Relaxed structures: GaAs0.5P0.5/AlAs0.375P0.625 on GaAs0.5P0.5(001)

Each layer is strained to the substrate's lattice, and an alloy is one quasirandom cell.

Bulk AlAs0.375P0.625, strained in its (001) plane (AlAs0.375P0.625), relaxed in r2SCAN+rVV10:
{"group": "Pm", "cell": {"a": 7.839, "b": 7.839, "c": 11.06, "beta": 90.0}, "sites": [["Al", "1a", 0.2438, 0, 0.8103], ["Al", "1a", 0.2498, 0, 0.3127], ["Al", "1a", 0.7504, 0, 0.3061], ["Al", "1a", 0.7561, 0, 0.8086], ["Al", "1b", 0.244, 0.5, 0.3168], ["Al", "1b", 0.2496, 0.5, 0.8143], ["Al", "1b", 0.7504, 0.5, 0.8126], ["Al", "1b", 0.7561, 0.5, 0.3102], ["Al", "2c", 0.5007, 0.2503, 0.5701], ["Al", "2c", 0.5056, 0.2561, 0.0611], ["Al", "2c", 0.9945, 0.2504, 0.0571], ["Al", "2c", 0.9992, 0.256, 0.566], ["As", "1a", 0.5016, 0, 0.9352], ["As", "1a", 0.5023, 0, 0.4398], ["As", "1a", 0.9977, 0, 0.44], ["As", "1b", 0.5022, 0.5, 0.4396], ["As", "2c", 0.2481, 0.252, 0.185], ["P", "1a", 0.9983, 0, 0.9354], ["P", "1b", 0.5017, 0.5, 0.935], ["P", "1b", 0.9978, 0.5, 0.4398], ["P", "1b", 0.9983, 0.5, 0.9353], ["P", "2c", 0.248, 0.2519, 0.6899], ["P", "2c", 0.7519, 0.2519, 0.6897], ["P", "2c", 0.752, 0.2519, 0.1853]]}

A superlattice of the two layers (24 Al, 25 As, 24 Ga and 23 P atoms), relaxed in r2SCAN:
96
Lattice="7.839 0 0 0 7.839 0 0 0 33.2011" pbc="T T T"
Ga 3.891 3.923 0.708
Ga 0.029 3.968 0.697
Ga 3.929 7.838 0.675
Ga 7.829 7.788 0.665
P 1.961 3.937 2.063
As 5.879 3.935 2.105
As 1.96 7.825 2.084
As 5.878 7.822 2.108
Ga 1.952 2.016 3.432
Ga 5.888 1.961 3.501
Ga 1.999 5.826 3.48
Ga 5.835 5.876 3.551
As 0.021 1.978 4.902
As 3.899 1.974 4.883
As 0.018 5.864 4.9
P 3.896 5.861 4.885
Ga 3.866 7.788 6.241
Ga 0.002 3.924 6.348
Ga 3.914 3.966 6.29
Ga 0.055 7.837 6.299
P 1.975 3.933 7.647
P 5.861 3.936 7.647
P 1.978 7.824 7.648
As 5.863 7.826 7.645
Ga 2.008 1.961 8.951
Ga 5.827 2.011 9.002
Ga 5.876 5.83 9.048
Ga 1.964 5.875 8.997
As 0.017 1.974 10.355
P 3.899 1.977 10.353
P 0.019 5.86 10.353
P 3.902 5.864 10.353
Ga 3.863 3.923 11.706
Ga 0.007 7.786 11.704
Ga 3.912 7.838 11.652
Ga 0.059 3.968 11.758
P 1.98 3.936 13.133
As 5.863 3.934 13.091
As 1.978 7.826 13.116
As 5.86 7.823 13.09
Ga 1.971 2.002 14.483
Ga 5.871 1.961 14.486
Ga 2.016 5.841 14.531
Ga 5.824 5.876 14.533
As 3.928 1.965 15.931
As 7.833 1.966 15.905
P 3.929 5.872 15.929
As 7.832 5.874 15.905
Al 7.793 3.922 17.336
Al 3.966 3.968 17.321
Al 3.957 7.789 17.308
Al 7.803 7.837 17.323
As 1.961 3.935 18.709
P 5.878 3.934 18.716
As 1.961 7.824 18.708
P 5.878 7.824 18.698
Al 5.873 1.956 20.034
Al 1.967 1.96 20.11
Al 5.917 5.883 20.079
Al 1.92 5.879 20.155
As 3.939 1.959 21.512
As 7.821 1.959 21.497
As 3.936 5.881 21.509
P 7.82 5.88 21.496
Al 3.925 3.923 22.938
Al 7.832 3.966 22.884
Al 3.925 7.836 22.94
Al 7.832 7.793 22.885
P 1.943 3.934 24.25
P 5.896 3.934 24.249
P 1.943 7.825 24.25
P 5.896 7.825 24.249
Al 1.912 1.959 25.573
Al 5.926 1.96 25.554
Al 1.956 5.88 25.616
Al 5.883 5.88 25.598
As 3.932 1.958 26.948
P 7.825 1.958 26.946
P 3.934 5.881 26.944
P 7.826 5.881 26.945
Al 7.797 3.922 28.277
Al 3.964 3.968 28.327
Al 3.967 7.791 28.333
Al 7.794 7.837 28.284
As 1.943 3.935 29.684
P 5.899 3.935 29.687
As 1.944 7.824 29.686
P 5.899 7.824 29.704
Al 5.89 1.969 31.02
Al 1.951 1.96 31.085
Al 1.904 5.879 31.131
Al 5.936 5.87 31.066
As 3.934 1.97 32.467
As 7.825 1.967 32.494
As 3.933 5.871 32.463
P 7.826 5.87 32.492
